Relaxed structures: Pnma SnSe(100) on Pnma LaLuO3(111)

4 cells of SnSe(100) on 1 of LaLuO3(111), with [010] along [10-1]; the film is strained by +1.5% and +0.1% in the plane and −0.4% along its normal. The learned potential PET-MAD placed the film on the substrate, for up to three pairs of terminations. DFT then relaxed up to 6 Å on each side of the interface, with the rest of the substrate held and the rest of the film rigid, and the same atoms of each slab alone.

The interface (20 La, 20 Lu, 60 O, 32 Se and 32 Sn atoms), relaxed in r2SCAN+rVV10:
164
Lattice="8.2981 0 0 4.023 9.2741 0 0 0 53.76" pbc="T T F"
La 6.027 2.878 6.733
O 5.567 8.642 6.758
O 5.563 0.469 7.093
O 4.372 4.274 7.15
O 11.384 7.119 7.238
Lu 11.875 9.199 7.32
Lu 3.422 0.082 7.396
O 7.281 4.933 7.424
O 7.916 2.063 7.645
La 5.36 6.386 7.764
La 9.485 6.414 8.066
O 3.03 1.613 8.67
O 7.495 7.787 8.755
Lu 3.599 3.661 9.061
Lu 7.883 3.664 9.115
O 9.889 4.423 9.168
O 5.747 3.008 9.329
O 12.124 8.964 9.407
O 4.361 5.667 9.816
La 6.049 0.889 10.228
O 9.863 7.125 10.33
La 1.732 0.805 10.403
O 7.526 5.237 10.669
O 8.29 2.322 10.778
Lu 3.635 7.392 10.936
Lu 7.796 7.393 10.947
O 3.299 3.245 11.236
O 4.061 0.274 11.331
O 5.721 7.758 11.559
La 5.5 4.675 11.736
La 9.79 4.758 11.68
O 11.272 9.145 12.168
O 3.264 6.03 12.616
O 5.838 2.51 12.671
Lu 3.771 1.854 12.839
Lu 7.92 1.854 12.839
O 1.703 1.198 13.007
O 8.301 6.951 13.062
O 8.591 3.837 13.51
La 6.045 8.281 13.895
La 10.083 8.23 13.998
O 5.838 5.304 14.068
O 3.504 3.405 14.374
O 4.278 0.472 14.459
Lu 3.771 5.564 14.694
Lu 7.92 5.564 14.694
O 7.539 1.381 14.928
O 4.037 7.722 15.014
O 10.001 5.823 15.32
La 5.756 2.897 15.39
La 1.496 2.846 15.492
O 7.249 7.29 15.878
O 7.539 4.176 16.326
O 1.815 0.655 16.38
Lu 3.897 -0.001 16.549
Lu 8.046 -0.001 16.549
O 10.001 8.617 16.717
O 4.278 5.097 16.771
O 4.567 1.982 17.219
La 10.32 6.427 17.605
La 6.06 6.376 17.707
O 1.815 3.45 17.777
O 7.779 1.55 18.083
O 4.278 7.891 18.169
Lu 3.897 3.709 18.403
Lu 8.046 3.709 18.403
O 7.539 8.801 18.638
O 8.312 5.867 18.723
O 5.978 3.968 19.029
La 1.733 1.042 19.099
La 5.73 1.015 19.218
O 3.231 5.437 19.578
O 3.597 2.295 20.037
O 10.139 8.078 20.143
Lu 8.048 7.428 20.242
Lu 3.935 7.385 20.252
O 8.431 3.296 20.443
O 5.997 6.754 20.429
O 0.53 0.096 20.881
La 10.248 4.526 21.418
La 6.333 4.586 21.388
O 6.018 1.528 21.62
O 7.789 9.029 21.668
O 8.56 6.131 21.93
Lu 8.1 1.834 21.974
Lu 3.919 1.856 22.164
O 1.877 2.321 22.348
O 3.531 6.903 22.414
O 4.304 3.99 22.505
La 10.139 8.491 22.697
La 5.908 8.431 22.946
O 7.828 3.633 23.267
O 6.073 6.119 23.593
O 8.313 0.509 23.664
Lu 4.021 5.484 23.895
O 10.263 4.836 24.028
Lu 8.199 5.702 23.967
O 3.178 0.979 24.236
O 8.661 7.784 24.302
La 1.293 2.494 24.614
Sn 4.448 0.09 25.702
Se 11.127 7.326 26.84
Sn 4.949 4.69 26.903
Sn 4.674 9.238 26.908
Se 6.789 7.486 26.973
Se 7.046 2.902 27.129
Sn 9.019 4.903 27.117
Se 2.776 3.023 27.315
Se 4.915 0.508 29.454
Se 4.938 5.263 29.482
Se 0.748 0.493 29.565
Sn 11.135 7.146 29.594
Se 8.998 5.351 29.665
Sn 6.953 7.25 29.73
Sn 6.904 2.295 29.849
Sn 2.923 2.227 30.015
Sn 4.898 3.529 32.508
Sn 9.047 3.529 32.508
Sn 4.835 8.166 32.508
Sn 8.984 8.166 32.508
Se 2.876 0.688 32.853
Se 7.025 0.688 32.853
Se 2.813 5.325 32.853
Se 6.962 5.325 32.853
Se 4.917 3.005 35.229
Se 9.066 3.005 35.229
Se 4.854 7.642 35.229
Se 9.003 7.642 35.229
Sn 2.85 1.206 35.574
Sn 6.999 1.206 35.574
Sn 2.787 5.843 35.574
Sn 6.936 5.843 35.574
Sn 0.79 0.045 38.231
Sn 4.939 0.045 38.231
Sn 4.876 4.682 38.231
Sn 9.025 4.682 38.231
Se 2.811 2.886 38.581
Se 6.96 2.886 38.581
Se 6.897 7.524 38.581
Se 11.046 7.524 38.581
Se 0.77 0.571 40.951
Se 4.919 0.571 40.951
Se 4.856 5.208 40.951
Se 9.005 5.208 40.951
Sn 2.837 2.368 41.301
Sn 6.986 2.368 41.301
Sn 6.923 7.005 41.301
Sn 11.072 7.005 41.301
Sn 4.905 3.483 44.034
Sn 9.054 3.483 44.034
Sn 4.842 8.12 44.034
Sn 8.991 8.12 44.034
Se 2.885 0.678 44.329
Se 7.034 0.678 44.329
Se 2.821 5.315 44.329
Se 6.971 5.315 44.329
Se 4.93 2.995 46.729
Se 9.079 2.995 46.729
Se 4.867 7.632 46.729
Se 9.016 7.632 46.729
Sn 2.857 1.147 47.021
Sn 7.006 1.147 47.021
Sn 2.794 5.785 47.021
Sn 6.943 5.785 47.021

The strained slab of Pnma SnSe(100) alone (32 Se and 32 Sn atoms), relaxed in r2SCAN+rVV10:
64
Lattice="8.2981 0 0 4.023 9.2741 0 0 0 33.6" pbc="T T F"
Sn 0.79 0.096 6.715
Sn 4.939 0.096 6.715
Sn 4.876 4.733 6.715
Sn 9.025 4.734 6.715
Se 2.802 2.893 7
Se 6.952 2.893 7
Se 6.889 7.53 7
Se 11.037 7.53 7
Se 0.761 0.573 9.387
Se 4.91 0.573 9.387
Se 4.847 5.21 9.387
Se 8.996 5.21 9.387
Sn 2.828 2.411 9.695
Sn 6.978 2.411 9.694
Sn 6.914 7.048 9.695
Sn 11.063 7.048 9.694
Sn 4.91 3.509 12.407
Sn 9.059 3.509 12.407
Sn 4.846 8.146 12.407
Sn 8.996 8.146 12.407
Se 2.888 0.669 12.752
Se 7.036 0.669 12.752
Se 2.824 5.306 12.752
Se 6.973 5.306 12.752
Se 4.929 2.986 15.128
Se 9.078 2.986 15.128
Se 4.866 7.623 15.128
Se 9.015 7.623 15.128
Sn 2.862 1.187 15.472
Sn 7.011 1.187 15.472
Sn 2.799 5.824 15.472
Sn 6.948 5.824 15.472
Sn 0.802 0.026 18.13
Sn 4.951 0.026 18.13
Sn 4.888 4.663 18.13
Sn 9.037 4.663 18.13
Se 2.823 2.867 18.48
Se 6.972 2.867 18.48
Se 6.909 7.504 18.48
Se 11.058 7.504 18.48
Se 0.781 0.551 20.85
Se 4.93 0.551 20.85
Se 4.867 5.189 20.85
Se 9.017 5.189 20.85
Sn 2.849 2.349 21.2
Sn 6.998 2.349 21.2
Sn 6.935 6.986 21.2
Sn 11.084 6.986 21.2
Sn 4.917 3.464 23.933
Sn 9.066 3.464 23.933
Sn 4.853 8.101 23.933
Sn 9.003 8.101 23.933
Se 2.897 0.659 24.228
Se 7.045 0.659 24.228
Se 2.833 5.296 24.228
Se 6.983 5.296 24.228
Se 4.942 2.976 26.628
Se 9.091 2.976 26.628
Se 4.879 7.613 26.628
Se 9.028 7.613 26.628
Sn 2.869 1.128 26.92
Sn 7.018 1.128 26.92
Sn 2.806 5.766 26.92
Sn 6.955 5.766 26.92

The interface (20 La, 20 Lu, 60 O, 32 Se and 32 Sn atoms), relaxed in r2SCAN+rVV10:
164
Lattice="8.2981 0 0 4.023 9.2741 0 0 0 53.76" pbc="T T F"
La 10.28 6.713 6.664
O 9.809 4.368 6.841
O 3.293 1.535 7.045
O 8.482 7.993 7.096
O 5.776 3.129 7.312
Lu 3.611 3.63 7.272
O 11.488 8.651 7.411
Lu 7.811 3.743 7.463
La 5.489 0.755 7.826
O 3.959 5.691 7.865
La 1.821 0.749 8.454
O 8.501 2.415 8.883
O 7.505 5.193 8.874
O 9.903 6.753 8.954
Lu 7.853 7.343 9.121
Lu 3.648 7.476 9.195
O 3.366 3.24 9.351
O 3.99 0.241 9.532
O 5.747 7.716 9.622
La 5.42 4.726 9.943
La 9.876 4.677 9.981
O 11.288 9.118 10.421
O 3.424 5.972 10.803
O 5.838 2.602 10.935
Lu 3.807 1.824 11.015
Lu 7.871 1.835 10.96
O 1.706 1.2 11.145
O 8.208 7.01 11.272
O 8.598 3.811 11.736
La 6.045 8.281 12.068
O 5.838 5.304 12.241
La 10.083 8.23 12.17
O 3.504 3.405 12.546
O 4.278 0.472 12.632
Lu 3.771 5.564 12.866
Lu 7.92 5.564 12.866
O 7.539 1.381 13.101
O 4.037 7.722 13.186
O 10.001 5.823 13.492
La 5.756 2.897 13.562
La 1.496 2.846 13.665
O 7.249 7.29 14.05
O 7.539 4.176 14.498
O 1.815 0.655 14.553
Lu 3.897 -0.001 14.721
Lu 8.046 -0.001 14.721
O 4.278 5.097 14.944
O 10.001 8.617 14.889
O 4.567 1.982 15.392
La 10.32 6.427 15.777
La 6.06 6.376 15.88
O 1.815 3.45 15.95
O 7.779 1.55 16.256
O 4.278 7.891 16.341
Lu 3.897 3.709 16.576
Lu 8.046 3.709 16.576
O 7.539 8.801 16.81
O 8.312 5.867 16.896
O 5.978 3.968 17.201
La 1.733 1.042 17.272
La 5.772 0.991 17.374
O 3.226 5.436 17.76
O 3.516 2.321 18.207
O 10.114 8.075 18.262
Lu 3.897 7.419 18.43
Lu 8.046 7.419 18.43
O 5.978 6.763 18.599
O 8.553 3.242 18.653
O 0.544 0.128 19.101
La 6.302 4.616 19.531
La 1.992 4.531 19.588
O 6.089 1.528 19.718
O 7.76 8.983 19.955
O 8.524 6.059 20.084
Lu 4.009 1.858 20.247
Lu 8.194 1.85 20.267
O 3.46 6.961 20.492
O 4.279 3.998 20.635
O 1.963 2.131 20.881
La 10.031 8.485 20.927
La 5.81 8.392 21.209
O 7.536 3.594 21.42
O 7.906 0.465 21.912
O 6.059 6.123 21.854
Lu 3.918 5.615 22.076
O 10.202 4.844 22.16
Lu 8.173 5.59 22.218
O 4.402 1.429 22.405
O 8.627 7.642 22.649
La 2.381 2.72 23.095
La 6.306 2.739 23.208
O 2.15 0.105 23.507
O 4.055 7.28 23.532
O 4.425 4.228 23.746
Lu 8.296 9.199 23.887
Lu 8.27 0.114 23.956
O 7.393 4.823 24.224
O 6.227 0.611 24.286
O 8.637 2.316 24.27
La 5.468 6.043 24.76
Sn 8.657 3.87 25.699
Se 3.051 1.881 26.899
Sn 9.272 8.681 26.967
Sn 4.955 3.704 27.072
Sn 5.002 8.665 27.114
Se 7.049 1.987 27.192
Se 3.009 6.747 27.18
Se 7.054 6.838 27.322
Se 9.156 4.327 29.484
Se 9.155 9.081 29.607
Sn 3 1.657 29.684
Se 4.986 4.298 29.672
Se 4.938 9.097 29.675
Sn 7.181 1.718 29.928
Sn 2.827 6.121 29.889
Sn 7.177 6.064 30.019
Sn 5.064 2.716 32.586
Sn 9.213 2.716 32.586
Sn 5 7.353 32.586
Sn 9.15 7.353 32.586
Se 2.978 4.513 32.93
Se 7.127 4.513 32.93
Se 7.064 9.15 32.93
Se 11.214 9.15 32.93
Se 5.083 2.192 35.306
Se 9.232 2.192 35.306
Se 5.02 6.83 35.306
Se 9.169 6.83 35.306
Sn 3.016 0.393 35.651
Sn 7.165 0.393 35.651
Sn 2.953 5.03 35.651
Sn 7.102 5.03 35.651
Sn 5.042 3.869 38.309
Sn 9.191 3.869 38.309
Sn 4.979 8.506 38.309
Sn 9.128 8.506 38.309
Se 2.977 2.074 38.659
Se 7.126 2.074 38.659
Se 2.914 6.711 38.659
Se 7.063 6.711 38.659
Se 5.021 4.395 41.028
Se 9.171 4.395 41.028
Se 4.958 9.032 41.028
Se 9.107 9.032 41.028
Sn 3.003 1.555 41.378
Sn 7.152 1.555 41.378
Sn 2.94 6.192 41.378
Sn 7.089 6.192 41.378
Sn 5.071 2.671 44.112
Sn 9.22 2.671 44.112
Sn 5.007 7.308 44.112
Sn 9.157 7.308 44.112
Se 2.988 4.502 44.406
Se 7.137 4.502 44.406
Se 7.074 9.139 44.406
Se 11.223 9.139 44.406
Se 0.947 2.182 46.806
Se 5.096 2.182 46.806
Se 5.033 6.819 46.806
Se 9.182 6.819 46.806
Sn 3.023 0.335 47.099
Sn 7.172 0.335 47.099
Sn 2.96 4.972 47.099
Sn 7.109 4.972 47.099
